Relaxed structures from a DFT study of one H2 molecule in amorphous AlN

They can include metastable forms, forms that only their symmetry keeps from distorting, and reference structures, such as a clean host or a free molecule. Many lattices were held, and may come from another functional. Learned potentials proposed many of the starting structures, and made any amorphous part.

A cell of the film with one added H2 (54 Al, 2 H and 54 N atoms), relaxed in r2SCAN+rVV10:
110
Lattice="10.9752 -0.1282 -0.0879 -0.1298 10.3361 -0.1407 -0.0897 -0.1391 10.4446" pbc="T T T"
Al 2.866 6.723 0.052
N 5.588 2.515 0.183
N 6.018 5.387 0.203
N 10.5 3.853 0.264
N 10.843 8.034 0.338
Al 0.704 2.559 0.642
Al 7.06 6.813 0.56
N 3.781 8.313 0.707
Al 3.8 2.553 0.867
Al 10.782 9.927 0.904
Al 2.578 9.754 1.139
N 6.392 0.218 1.229
N 8.721 6.099 1.238
Al 7.569 9.304 1.197
N 1.793 5.93 1.264
N 8.44 2.711 1.57
Al 6.732 2.038 1.72
Al 9.388 4.435 1.678
N 3.509 0.994 1.837
Al 0.642 7.185 1.786
Al 5.407 4.913 1.935
N 6.68 7.826 2.082
N 9.126 10.031 2.115
N 3.942 3.727 2.264
Al 4.796 7.893 2.252
N 1.164 9.9 2.398
Al 5.081 0.341 2.573
N 0.504 2.34 2.608
Al 9.47 1.595 2.706
Al 2.835 5.234 2.656
Al 7.811 6.538 2.838
N 4.411 6.228 2.883
Al 2.004 1.225 3.028
N 6.921 4.946 3.308
N 5.897 1.786 3.426
N 9.921 4.633 3.478
N 4.54 9.259 3.488
N 0.523 7.376 3.552
Al 8.816 9.21 3.783
Al 4.365 2.754 3.862
Al 0.507 3.757 3.931
Al 0.638 9.148 3.949
N 8.686 7.353 4.207
N 1.933 4.932 4.289
Al 5.472 5.627 4.334
Al 10.193 6.31 4.289
N 8.682 2.133 4.414
Al 8.341 4.026 4.359
N 2.931 1.437 4.682
Al 5.848 8.844 4.782
N 7.394 9.855 4.836
Al 7.01 1.338 4.862
Al 3.374 9.88 4.873
N 10.256 9.892 4.997
N 4.791 4.103 5.091
Al 1.657 6.928 5.137
N 1.876 8.887 5.305
N 5.948 7.041 5.39
Al 9.991 1.526 5.617
N 0.321 3.023 5.708
Al 3.147 4.66 5.688
Al 7.735 6.741 5.734
N 8.502 4.891 6.078
N -0.005 6.489 6.111
N 4.629 9.351 6.152
Al 1.984 2.124 6.265
N 3.113 6.419 6.317
Al 8.656 9.581 6.265
Al 0.739 9.636 6.513
N 6.192 1.784 6.593
Al -0.118 4.685 6.588
Al 4.617 7.52 6.635
Al 5.185 3.378 6.758
N 3.236 3.272 7.092
N 8.19 7.964 7.057
N 9.222 0.873 7.212
Al 9.891 7.206 7.392
Al 5.298 0.27 7.46
N 1.318 0.89 7.561
Al 7.997 4.615 7.844
Al 7.616 1.504 7.861
Al 2.296 6.176 7.943
N 10.716 8.834 7.859
N 6.061 4.538 7.99
H 10.075 2.707 8.123
N 1.006 4.779 8.138
H 10.822 2.787 8.16
N 5.267 7.595 8.434
Al 10.583 0.395 8.473
Al 7.007 8.489 8.48
N 6.792 0.011 8.616
N 9.411 5.884 8.723
Al 2.542 3.786 8.764
N 7.991 3.004 8.948
N 2.254 7.655 8.945
N 4.13 0.139 9.008
Al 5.127 5.792 8.977
Al 2.391 0.84 9.156
N 3.412 5.324 9.255
Al 3.855 8.613 9.272
Al 10.789 4.841 9.392
Al 0.804 8.573 9.401
Al 6.355 3.669 9.678
Al 5.668 0.584 10.028
N 2.262 2.514 10.09
N 7.769 8.082 10.094
N 10.274 0.967 10.245
N 1.396 10.074 10.19
Al 9.095 2.406 10.308
Al 9.256 7.005 10.263

A cell of the film with one added H2 (54 Al, 2 H and 54 N atoms), relaxed in r2SCAN+rVV10:
110
Lattice="10.9752 -0.1282 -0.0879 -0.1298 10.3361 -0.1407 -0.0897 -0.1391 10.4446" pbc="T T T"
Al 2.872 6.695 0.029
N 5.617 2.495 0.137
N 10.535 3.842 0.241
N 6.031 5.368 0.189
N 10.859 8.023 0.32
Al 7.075 6.797 0.538
Al 0.734 2.548 0.615
N 3.792 8.289 0.692
Al 3.83 2.538 0.833
Al 10.802 9.912 0.88
Al 2.598 9.738 1.121
N 6.425 0.202 1.199
N 8.736 6.081 1.217
Al 7.593 9.284 1.179
N 1.806 5.922 1.253
N 8.475 2.702 1.535
Al 6.772 2.034 1.66
Al 9.416 4.424 1.655
N 3.528 0.984 1.82
Al 0.665 7.185 1.771
Al 5.428 4.908 1.921
N 6.695 7.811 2.06
N 9.143 10.021 2.099
N 3.957 3.729 2.216
Al 4.812 7.879 2.24
N 1.177 9.878 2.372
Al 5.114 0.335 2.526
N 0.509 2.328 2.576
Al 2.85 5.228 2.635
Al 9.494 1.586 2.678
Al 7.83 6.529 2.818
N 4.429 6.216 2.879
Al 1.999 1.209 3
N 5.945 1.827 3.34
N 6.941 4.94 3.293
N 9.942 4.626 3.456
N 0.541 7.364 3.538
N 4.567 9.257 3.475
Al 4.377 2.763 3.795
Al 8.825 9.21 3.776
Al 0.524 3.741 3.911
Al 0.652 9.137 3.933
N 8.701 7.347 4.189
Al 8.361 4.019 4.332
N 1.954 4.909 4.262
Al 5.492 5.606 4.323
Al 10.21 6.302 4.272
N 8.708 2.128 4.388
H 5.068 0.711 4.735
N 2.862 1.429 4.65
Al 7.039 1.352 4.825
Al 5.856 8.819 4.795
N 7.396 9.859 4.835
Al 3.38 9.858 4.876
N 10.269 9.888 4.984
N 4.81 4.071 5.068
Al 1.673 6.906 5.122
N 1.885 8.862 5.291
H 5.069 0.969 5.434
N 5.967 7.013 5.388
Al 10.008 1.529 5.605
N 0.324 3.02 5.694
Al 3.16 4.625 5.663
Al 7.758 6.731 5.716
N 8.533 4.88 6.056
N 0.015 6.471 6.099
Al 1.977 2.115 6.244
N 4.623 9.284 6.183
N 3.122 6.378 6.306
Al 8.679 9.591 6.266
Al 10.832 4.535 6.477
Al 0.756 9.626 6.495
N 6.249 1.798 6.635
Al 4.63 7.467 6.642
Al 5.206 3.372 6.755
N 8.21 7.96 7.036
N 3.254 3.245 7.068
N 9.268 0.892 7.21
Al 9.911 7.202 7.373
Al 5.341 0.215 7.478
N 1.343 0.876 7.545
Al 8.022 4.607 7.821
N 10.734 8.828 7.841
Al 7.665 1.505 7.87
Al 2.28 6.13 7.92
N 6.085 4.536 7.974
N 0.984 4.698 8.112
N 5.288 7.562 8.438
Al 10.624 0.396 8.453
Al 7.032 8.461 8.467
N 6.84 -0.012 8.607
Al 2.539 3.743 8.736
N 9.425 5.884 8.701
N 8.043 3.017 8.931
N 2.26 7.618 8.922
N 4.16 0.106 9.003
Al 5.128 5.762 8.971
Al 2.421 0.815 9.135
N 3.406 5.287 9.229
Al 3.868 8.581 9.257
Al 10.782 4.815 9.356
Al 0.82 8.554 9.381
Al 6.391 3.66 9.655
Al 5.699 0.561 10.006
N 2.291 2.483 10.071
N 7.792 8.064 10.079
N 10.307 0.963 10.217
Al 9.276 6.99 10.248
N 1.423 10.051 10.166
Al 9.138 2.403 10.277

A cell of the film with one added H2 (54 Al, 2 H and 54 N atoms), relaxed in r2SCAN+rVV10:
110
Lattice="10.9752 -0.1282 -0.0879 -0.1298 10.3361 -0.1407 -0.0897 -0.1391 10.4446" pbc="T T T"
Al 9.338 7.156 -0.167
Al 2.823 6.724 0.06
N 5.569 2.532 0.174
N 5.983 5.387 0.21
N 10.485 3.856 0.281
N 10.828 8.052 0.361
Al 7.045 6.802 0.536
Al 0.695 2.573 0.663
N 3.734 8.315 0.724
Al 3.793 2.563 0.878
Al 10.765 9.94 0.936
N 6.363 0.227 1.165
N 8.703 6.104 1.242
Al 7.557 9.313 1.179
Al 2.552 9.766 1.15
N 1.767 5.929 1.286
N 8.423 2.717 1.581
Al 6.716 2.039 1.704
Al 9.367 4.443 1.691
N 3.496 1.001 1.849
Al 0.618 7.188 1.806
Al 5.392 4.931 1.954
N 6.627 7.787 2.033
N 9.125 10.04 2.153
N 3.938 3.729 2.281
Al 4.756 7.887 2.266
N 1.154 9.918 2.418
Al 5.07 0.338 2.561
N 0.495 2.359 2.627
Al 9.46 1.61 2.724
Al 2.816 5.232 2.671
Al 7.784 6.558 2.834
N 4.382 6.231 2.91
H 6.747 9.389 2.923
Al 1.995 1.243 3.045
H 6.99 10.095 3.009
N 6.903 4.965 3.325
N 5.906 1.77 3.436
N 9.899 4.651 3.491
N 4.555 9.264 3.517
N 0.492 7.393 3.569
Al 4.37 2.753 3.875
Al 0.488 3.775 3.946
Al 8.803 9.267 3.885
Al 0.618 9.165 3.966
N 8.645 7.385 4.213
N 1.913 4.945 4.299
Al 10.158 6.334 4.306
N 8.671 2.147 4.437
Al 8.32 4.042 4.369
Al 5.454 5.645 4.355
N 2.924 1.447 4.697
Al 7.004 1.366 4.924
Al 5.84 8.882 4.883
Al 3.355 9.886 4.88
N 10.26 9.925 5.043
N 4.777 4.112 5.101
Al 1.632 6.932 5.146
N 7.407 9.893 5.057
N 1.859 8.891 5.316
N 5.924 7.058 5.424
Al 9.983 1.553 5.652
N 0.309 3.037 5.722
Al 3.127 4.665 5.694
Al 7.716 6.767 5.753
N 8.491 4.906 6.089
N -0.024 6.493 6.13
N 4.579 9.36 6.188
Al 1.971 2.139 6.281
N 3.08 6.417 6.337
Al 8.692 9.614 6.414
Al 10.808 4.553 6.508
Al 0.735 9.657 6.529
N 6.175 1.823 6.625
Al 4.575 7.523 6.663
Al 5.163 3.405 6.778
N 3.22 3.287 7.104
N 8.183 7.954 7.097
N 9.266 0.955 7.281
Al 9.879 7.209 7.414
Al 5.291 0.288 7.46
N 1.326 0.905 7.58
Al 7.622 1.537 7.877
Al 7.984 4.635 7.856
N 10.684 8.865 7.865
N 6.045 4.564 8
Al 2.238 6.161 7.95
N 0.946 4.722 8.149
Al 10.618 0.445 8.508
N 5.234 7.602 8.459
Al 6.98 8.489 8.491
N 6.795 0.02 8.596
N 9.398 5.898 8.744
Al 2.503 3.775 8.774
N 2.21 7.651 8.95
N 4.119 0.145 9.008
N 7.989 3.038 8.963
Al 5.083 5.794 8.991
Al 2.393 0.852 9.171
N 3.363 5.323 9.259
Al 3.82 8.621 9.288
Al 10.748 4.827 9.398
Al 0.773 8.587 9.413
Al 6.342 3.688 9.683
Al 5.653 0.611 9.994
N 2.253 2.517 10.113
N 7.763 8.087 10.093
N 1.383 10.084 10.192
N 10.27 0.986 10.275
Al 9.085 2.417 10.315

A cell of the film with one added H2 (54 Al, 2 H and 54 N atoms), relaxed in r2SCAN+rVV10:
110
Lattice="10.7429 0.1716 0.0752 0.1705 10.4716 0.0191 0.0749 0.0191 10.5014" pbc="T T T"
Al 5.042 0.644 0.094
N 8.47 3.467 0.124
Al 10.511 6.794 0.235
Al 6.94 7.582 0.314
Al 3.669 3.269 0.72
N 5.363 6.712 0.661
N 2.526 7.7 0.717
Al 7.867 0.335 0.843
N 8.451 6.453 0.812
N 10.52 8.611 0.936
Al 4.263 8.186 0.985
Al 2.53 5.948 1.221
N 0.66 5.651 1.41
N 7.481 9.09 1.376
N 5.339 3.694 1.453
N 10.551 2.628 1.705
N 2.195 10.474 1.74
Al 1.44 8.711 1.834
N 5.112 0.665 1.932
Al 9.005 8.171 1.877
Al 8.729 3.006 1.979
N 2.396 3.086 2.103
Al 0.747 3.972 2.058
Al 5.248 5.434 2.084
N 7.711 1.519 2.187
Al 1.287 1.569 2.391
Al 5.93 2.253 2.353
N 4.475 8.692 2.734
H 9.967 10.611 2.676
N 3.527 5.722 2.809
Al 8.228 5.811 2.759
Al 6.177 9.567 2.757
Al 3.802 10.445 2.845
Al 0.389 6.345 3.15
H 9.952 10.068 3.206
N 9.346 7.158 3.383
N 8.645 4.141 3.475
N 6.494 5.855 3.455
N 1.561 7.813 3.53
Al 2.777 4.197 3.596
Al 3.49 7.35 3.752
N 0.789 4.61 3.872
Al 7.559 1.157 4.046
N 0.865 1.575 4.201
N 6.22 2.472 4.193
N 7.042 9.935 4.316
Al 6.811 4.19 4.36
N 3.753 0.511 4.641
Al 10.167 3.329 4.6
N 8.976 1.822 4.991
N 3.408 3.207 4.995
Al 10.408 0.659 5.09
Al 2.39 1.649 5.207
Al 4.84 2.046 5.248
Al 6.031 6.603 5.165
Al 9.152 7.681 5.155
N 4.548 7.742 5.321
Al 0.989 8.166 5.3
N 10.118 9.329 5.28
Al 0.878 5.223 5.673
N 2.587 5.88 5.773
Al 4.026 9.529 5.792
N 5.833 4.868 5.969
Al 6.836 9.283 5.99
N 10.625 6.927 6.124
N 7.487 7.484 6.11
Al 3.726 4.517 6.242
N 10.704 3.879 6.398
N 2.288 8.913 6.434
Al 3.301 7.258 6.686
Al 8.82 1.651 6.788
Al 9.69 9.735 7.023
N 10.51 0.801 7.055
N 2.372 1.399 7.097
N 5.32 9.756 7.14
N 5.302 2.296 7.202
N 7.931 10.488 7.17
Al 1.227 2.837 7.432
Al 6.399 3.874 7.47
Al 1.615 10.345 7.503
Al 6.095 0.751 7.747
N 8.13 2.986 7.828
N 2.826 3.935 7.781
Al 9.662 4.159 7.926
Al 7.349 6.647 7.871
Al 10.297 7.04 7.975
Al 3.649 2.299 8.167
N 8.966 5.801 8.417
N 3.878 7.237 8.477
N 9.679 8.765 8.572
Al 5.084 8.674 8.659
N 6.368 5.2 8.836
Al 7.966 9.555 8.855
N 0.394 3.399 9.028
N 6.867 8.098 9.017
Al 1.859 4.775 9.123
N 0.941 6.499 9.09
N 1.645 9.71 9.269
Al 2.287 7.843 9.395
Al 7.987 2.143 9.489
N 6.742 0.719 9.641
Al 4.743 5.849 9.602
Al 10.608 9.765 9.906
N 3.677 1.76 9.993
Al 7.997 5.121 9.972
N 9.37 0.849 10.123
N 4.48 9.542 10.187
Al 2.7 0.1 10.368
Al 10.282 2.601 10.408
N 3.255 4.903 10.355

A cell of the film with one added H2 (54 Al, 2 H and 54 N atoms), relaxed in r2SCAN+rVV10:
110
Lattice="10.7429 0.1716 0.0752 0.1705 10.4716 0.0191 0.0749 0.0191 10.5014" pbc="T T T"
Al 5.046 0.644 0.098
N 8.472 3.46 0.111
Al 10.498 6.805 0.251
Al 6.945 7.583 0.322
Al 3.674 3.27 0.722
N 5.367 6.713 0.667
N 2.523 7.705 0.723
Al 7.887 0.324 0.844
N 8.46 6.454 0.804
Al 4.263 8.187 0.99
N 10.51 8.647 0.973
Al 2.531 5.953 1.225
N 0.66 5.658 1.412
N 7.48 9.088 1.387
N 5.346 3.692 1.459
N 10.565 2.624 1.679
N 2.203 10.474 1.742
Al 1.442 8.717 1.847
N 5.115 0.667 1.937
Al 9.001 8.182 1.915
Al 8.743 2.984 1.957
Al 0.747 3.973 2.046
N 2.397 3.087 2.1
Al 5.253 5.433 2.091
N 7.729 1.497 2.191
Al 1.288 1.567 2.375
Al 5.942 2.249 2.356
Al 8.232 5.79 2.739
N 4.474 8.693 2.738
N 3.53 5.722 2.813
Al 6.175 9.568 2.76
Al 3.805 10.447 2.848
Al 0.388 6.34 3.152
N 8.656 4.117 3.427
N 9.339 7.132 3.39
N 6.505 5.849 3.466
N 1.562 7.807 3.533
Al 2.777 4.194 3.593
Al 3.487 7.351 3.756
N 0.792 4.603 3.868
Al 7.566 1.148 4.047
N 0.859 1.562 4.184
N 6.226 2.467 4.198
N 7.034 9.934 4.322
Al 6.812 4.187 4.361
N 3.749 0.512 4.643
Al 10.2 3.298 4.58
N 8.981 1.822 4.986
N 3.397 3.205 4.997
Al 10.4 0.644 5.074
Al 2.383 1.646 5.205
Al 4.835 2.05 5.248
Al 6.014 6.602 5.174
Al 9.14 7.68 5.151
N 10.107 9.324 5.25
N 4.539 7.748 5.324
Al 0.983 8.165 5.296
H 8.665 4.948 5.453
Al 0.878 5.222 5.672
N 2.581 5.883 5.777
Al 4.018 9.533 5.797
N 5.776 4.865 5.971
H 8.29 5.259 6.027
Al 6.823 9.287 5.995
N 10.619 6.928 6.126
N 7.471 7.497 6.123
Al 3.732 4.524 6.236
N 10.726 3.864 6.39
N 2.279 8.915 6.435
Al 3.294 7.261 6.69
Al 8.825 1.649 6.784
N 10.508 0.786 7.038
Al 9.683 9.725 7.008
N 2.371 1.4 7.099
N 5.312 9.76 7.146
N 5.3 2.295 7.202
N 7.929 10.49 7.167
Al 1.248 2.852 7.431
Al 6.384 3.879 7.468
Al 1.609 10.347 7.503
Al 6.093 0.752 7.748
N 8.128 2.99 7.817
N 2.837 3.943 7.785
Al 9.668 4.157 7.916
Al 7.347 6.669 7.894
Al 10.299 7.044 7.981
Al 3.651 2.3 8.168
N 8.967 5.802 8.413
N 3.876 7.242 8.482
N 9.68 8.768 8.571
Al 5.081 8.681 8.665
N 6.369 5.208 8.835
Al 7.97 9.568 8.855
N 0.399 3.407 9.02
N 6.867 8.113 9.03
Al 1.862 4.783 9.127
N 0.936 6.51 9.104
N 1.644 9.714 9.273
Al 2.286 7.848 9.401
Al 7.985 2.139 9.478
N 6.741 0.718 9.641
Al 4.743 5.853 9.606
Al 10.608 9.771 9.909
N 3.681 1.762 9.995
Al 8.003 5.117 9.966
N 9.366 0.849 10.103
N 4.479 9.544 10.194
Al 2.703 0.102 10.37
Al 10.286 2.6 10.388
N 3.258 4.907 10.36

A cell of the film with one added H2 (54 Al, 2 H and 54 N atoms), relaxed in r2SCAN+rVV10:
110
Lattice="10.7429 0.1716 0.0752 0.1705 10.4716 0.0191 0.0749 0.0191 10.5014" pbc="T T T"
Al 5.06 0.626 0.108
N 8.487 3.454 0.146
Al 10.527 6.789 0.267
Al 6.957 7.574 0.33
Al 3.676 3.24 0.723
N 5.385 6.694 0.691
N 2.538 7.683 0.735
N 8.468 6.441 0.832
Al 7.917 0.323 0.864
Al 4.276 8.168 1.006
N 10.53 8.625 0.986
Al 2.546 5.931 1.238
N 5.356 3.656 1.42
N 0.675 5.636 1.43
N 7.507 9.095 1.376
N 10.576 2.616 1.706
N 2.205 10.459 1.75
N 5.118 0.656 1.945
Al 9.014 8.151 1.91
Al 1.46 8.697 1.862
Al 8.763 2.977 1.997
N 2.415 3.064 2.119
Al 0.769 3.955 2.074
Al 5.26 5.375 2.089
N 7.743 1.494 2.212
Al 1.294 1.549 2.397
Al 5.947 2.238 2.355
N 4.47 8.688 2.749
N 3.547 5.697 2.822
Al 8.251 5.754 2.774
Al 6.182 9.581 2.777
Al 3.805 10.436 2.856
Al 0.408 6.321 3.169
H 6.697 7.644 3.317
N 9.357 7.113 3.405
N 8.687 4.1 3.501
N 6.498 5.733 3.469
N 1.58 7.787 3.548
Al 2.796 4.174 3.614
H 7.064 8.2 3.703
Al 3.507 7.331 3.762
N 0.815 4.59 3.891
Al 7.573 1.177 4.073
N 0.865 1.548 4.206
N 6.217 2.462 4.192
Al 6.842 4.142 4.4
N 6.976 10.024 4.381
Al 10.192 3.305 4.62
N 3.751 0.487 4.654
N 8.988 1.814 5.023
N 3.421 3.179 5.013
Al 10.406 0.631 5.094
Al 2.394 1.625 5.22
Al 6.041 6.552 5.189
Al 9.183 7.639 5.178
Al 4.852 2.006 5.255
N 4.571 7.712 5.33
Al 1.004 8.154 5.309
N 10.119 9.303 5.268
Al 0.903 5.203 5.691
N 2.613 5.851 5.793
Al 4.048 9.504 5.799
N 5.858 4.837 6.004
Al 6.849 9.282 6.023
N 7.5 7.467 6.111
N 10.652 6.911 6.15
Al 3.747 4.486 6.261
N 10.726 3.862 6.413
N 2.307 8.889 6.445
Al 3.321 7.234 6.7
Al 8.84 1.624 6.817
Al 9.7 9.703 7.03
N 10.525 0.763 7.057
N 2.38 1.381 7.111
N 5.317 2.272 7.216
N 5.329 9.736 7.162
N 7.949 10.464 7.197
Al 1.25 2.828 7.449
Al 6.415 3.848 7.501
Al 1.63 10.321 7.513
Al 6.109 0.731 7.769
N 8.149 2.967 7.848
N 2.846 3.915 7.803
Al 9.678 4.143 7.938
Al 7.362 6.628 7.885
Al 10.313 7.024 8.002
Al 3.663 2.272 8.179
N 8.979 5.784 8.428
N 3.895 7.215 8.495
N 9.697 8.748 8.595
Al 5.098 8.655 8.678
N 6.385 5.182 8.859
Al 7.984 9.543 8.884
N 0.41 3.39 9.039
N 6.885 8.081 9.03
Al 1.874 4.761 9.141
N 0.952 6.487 9.119
N 1.661 9.688 9.282
Al 2.305 7.825 9.412
Al 7.998 2.132 9.51
Al 4.761 5.829 9.627
N 6.758 0.707 9.657
Al 10.627 9.757 9.926
N 3.686 1.734 10.001
Al 8.013 5.106 9.989
N 9.392 0.843 10.126
N 4.497 9.521 10.206
Al 2.716 0.078 10.381
Al 10.3 2.592 10.416
N 3.268 4.886 10.373

A cell of the film with one added H2 (54 Al, 2 H and 54 N atoms), relaxed in r2SCAN+rVV10:
110
Lattice="10.7429 0.1716 0.0752 0.1705 10.4716 0.0191 0.0749 0.0191 10.5014" pbc="T T T"
Al 5.033 0.677 0.074
N 8.458 3.492 0.087
Al 10.485 6.837 0.226
Al 6.932 7.616 0.298
N 5.353 6.745 0.644
Al 3.661 3.303 0.697
N 2.51 7.738 0.699
Al 7.873 0.357 0.82
N 8.446 6.486 0.781
N 10.496 8.679 0.949
Al 4.25 8.219 0.965
Al 2.518 5.985 1.201
N 5.333 3.724 1.435
N 0.647 5.69 1.387
N 7.466 9.12 1.362
N 2.019 0.034 1.699
N 10.552 2.656 1.654
Al 1.429 8.749 1.824
N 5.102 0.699 1.913
Al 8.729 3.016 1.933
Al 8.987 8.214 1.89
Al 0.733 4.005 2.021
N 2.384 3.119 2.075
Al 5.24 5.464 2.068
N 7.716 1.53 2.168
Al 1.274 1.599 2.35
Al 5.929 2.282 2.333
Al 8.22 5.822 2.716
N 4.461 8.725 2.713
Al 6.163 9.6 2.736
N 3.517 5.754 2.789
Al 3.792 10.479 2.824
Al 0.375 6.372 3.128
N 8.644 4.15 3.403
N 6.492 5.88 3.443
N 9.326 7.165 3.366
N 1.549 7.839 3.509
Al 2.763 4.226 3.568
Al 3.473 7.384 3.731
N 0.779 4.635 3.843
Al 7.554 1.18 4.023
N 0.845 1.594 4.16
N 6.213 2.499 4.176
Al 6.801 4.219 4.34
N 7.023 9.964 4.297
N 3.736 0.544 4.619
Al 10.188 3.327 4.554
N 8.968 1.853 4.962
N 3.383 3.238 4.972
Al 10.387 0.675 5.052
Al 9.126 7.713 5.127
Al 2.37 1.678 5.18
Al 4.822 2.083 5.225
Al 5.999 6.633 5.15
N 10.094 9.355 5.228
N 4.525 7.78 5.3
Al 0.969 8.194 5.273
H 8.657 4.961 5.456
Al 0.864 5.252 5.647
N 2.565 5.916 5.755
Al 4.004 9.565 5.772
N 5.758 4.897 5.947
H 8.245 5.274 6.002
Al 6.81 9.319 5.971
N 10.603 6.958 6.102
N 7.457 7.526 6.099
Al 3.716 4.557 6.212
N 10.71 3.896 6.365
N 2.265 8.946 6.412
Al 3.281 7.293 6.667
Al 8.81 1.683 6.759
N 10.494 0.82 7.015
Al 9.67 9.758 6.985
N 2.357 1.432 7.074
N 5.299 9.792 7.121
N 7.915 10.522 7.143
N 5.286 2.327 7.179
Al 1.231 2.882 7.406
Al 6.367 3.912 7.444
Al 1.595 10.379 7.479
Al 6.079 0.784 7.724
N 8.113 3.022 7.793
N 2.821 3.974 7.761
Al 9.653 4.19 7.892
Al 7.334 6.702 7.871
Al 10.285 7.076 7.957
Al 3.637 2.332 8.144
N 8.954 5.835 8.392
N 3.863 7.274 8.458
N 9.667 8.801 8.547
Al 5.069 8.713 8.641
N 6.356 5.241 8.811
Al 7.957 9.601 8.832
N 0.384 3.439 8.995
N 6.855 8.145 9.006
Al 1.848 4.815 9.101
N 0.923 6.542 9.079
N 1.63 9.746 9.249
Al 2.273 7.88 9.377
Al 7.971 2.172 9.454
N 6.728 0.75 9.617
Al 4.73 5.886 9.582
Al 7.989 5.149 9.943
Al 10.595 9.803 9.885
N 3.668 1.794 9.97
N 9.353 0.881 10.079
N 4.466 9.576 10.17
Al 2.69 0.134 10.346
N 3.244 4.939 10.335
Al 10.272 2.632 10.364

A cell of the film with one added H2 (54 Al, 2 H and 54 N atoms), relaxed in r2SCAN+rVV10:
110
Lattice="10.7071 0.0089 -0.0502 0.0083 10.5959 -0.0357 -0.0521 -0.0339 10.4276" pbc="T T T"
Al 9.738 8.936 0.035
Al 1.833 9.583 0.04
N 4.443 5.427 0.121
Al 3.633 7.254 0.065
Al 4.602 9.99 0.182
Al 6.044 1.769 0.364
N 0.105 6.038 0.441
N 5.098 8.256 0.398
N 4.102 1.984 0.537
Al 6.822 8.685 0.515
Al 0.532 4.226 0.776
Al 8.912 6.195 0.763
Al 3.615 3.825 0.851
N 6.707 3.399 1.008
Al 8.602 3.268 1.125
N 8.427 8.011 1.155
N 0.534 9.004 1.158
N 3.162 10.03 1.323
N 6.484 10.584 1.281
Al 8.491 0.304 1.463
Al 0.904 7.222 1.655
N 2.808 7.116 1.811
Al 4.24 5.95 2.001
Al 3.25 1.128 2.055
N 8.636 4.903 2.065
N 9.005 1.899 2.273
N 3.603 4.364 2.623
Al 6.962 4.405 2.658
Al 3.196 8.709 2.69
N 0.578 3.99 2.771
N 5.87 5.869 2.771
Al 0.596 10.045 2.772
N 10.404 7.022 3.047
Al 8.936 8.238 2.968
N 9.407 10.047 3.001
N 1.551 1.199 3.144
Al 5.701 10.417 3.059
Al 10.675 2.302 3.235
Al 9.962 5.231 3.291
N 4.517 1.233 3.413
N 4.825 8.808 3.64
Al 2.153 4.358 3.792
Al 8.563 0.929 3.857
Al 5.927 7.277 3.912
N 1.667 8.974 3.885
Al 4.89 4.543 4.176
N 6.629 3.538 4.329
N 6.913 0.374 4.438
N 7.67 7.941 4.398
Al 3.03 1.503 4.503
Al 0.807 7.417 4.499
Al 5.796 1.885 4.745
N 9.55 2.024 4.955
N 3.267 3.317 4.965
N 1.643 5.778 4.976
N 9.358 5.08 5.064
N 4.885 6.155 5.266
Al 8.363 3.544 5.396
Al 4.303 9.159 5.42
Al 8.634 6.781 5.52
Al 1.867 9.598 5.633
Al 7.314 9.553 5.586
N 3.302 0.157 5.785
H 0.522 3.109 5.888
H 1.242 3.346 5.856
Al 3.133 6.249 6.012
N 10.346 7.482 5.97
Al 0.162 5.597 6.193
N 2.858 8.124 6.267
Al 9.787 0.941 6.479
N 5.803 8.926 6.452
N 5.269 2.072 6.581
Al 5.786 7.027 6.63
Al 3.773 3.27 6.709
N 0.579 10.274 6.703
N 8.566 10.162 6.904
N 7.551 6.599 7.034
Al 10.073 8.913 7.129
N 8.137 3.509 7.286
Al 4.13 0.765 7.361
N 3.156 4.906 7.434
Al 1.264 0.94 7.883
N 10.403 1.914 7.935
N 2.749 2.139 7.907
Al 6.501 2.615 7.872
N 0.268 5.027 8.004
Al 7.394 5.038 7.977
Al 3.181 8.315 8.047
N 4.728 7.169 8.18
Al 5.583 8.849 8.349
Al 9.72 3.562 8.357
Al 1.84 4.061 8.395
N 5.823 4.247 8.533
Al 4.438 5.421 8.622
Al 8.109 7.385 8.664
N 4.106 9.992 8.674
Al 7.868 10.563 8.724
N 9.885 8.001 8.797
N 6.652 1.313 9.118
N 7.189 8.893 9.143
Al 0.469 6.672 9.177
N 2.102 7.816 9.439
N 1.346 0.595 9.745
N 7.78 5.799 9.695
Al 10.322 1.396 9.773
Al 2.64 1.917 9.781
N 9.131 0.059 10.192
N 2.002 3.654 10.23
N 9.844 3.175 10.251
Al 6.26 4.793 10.3
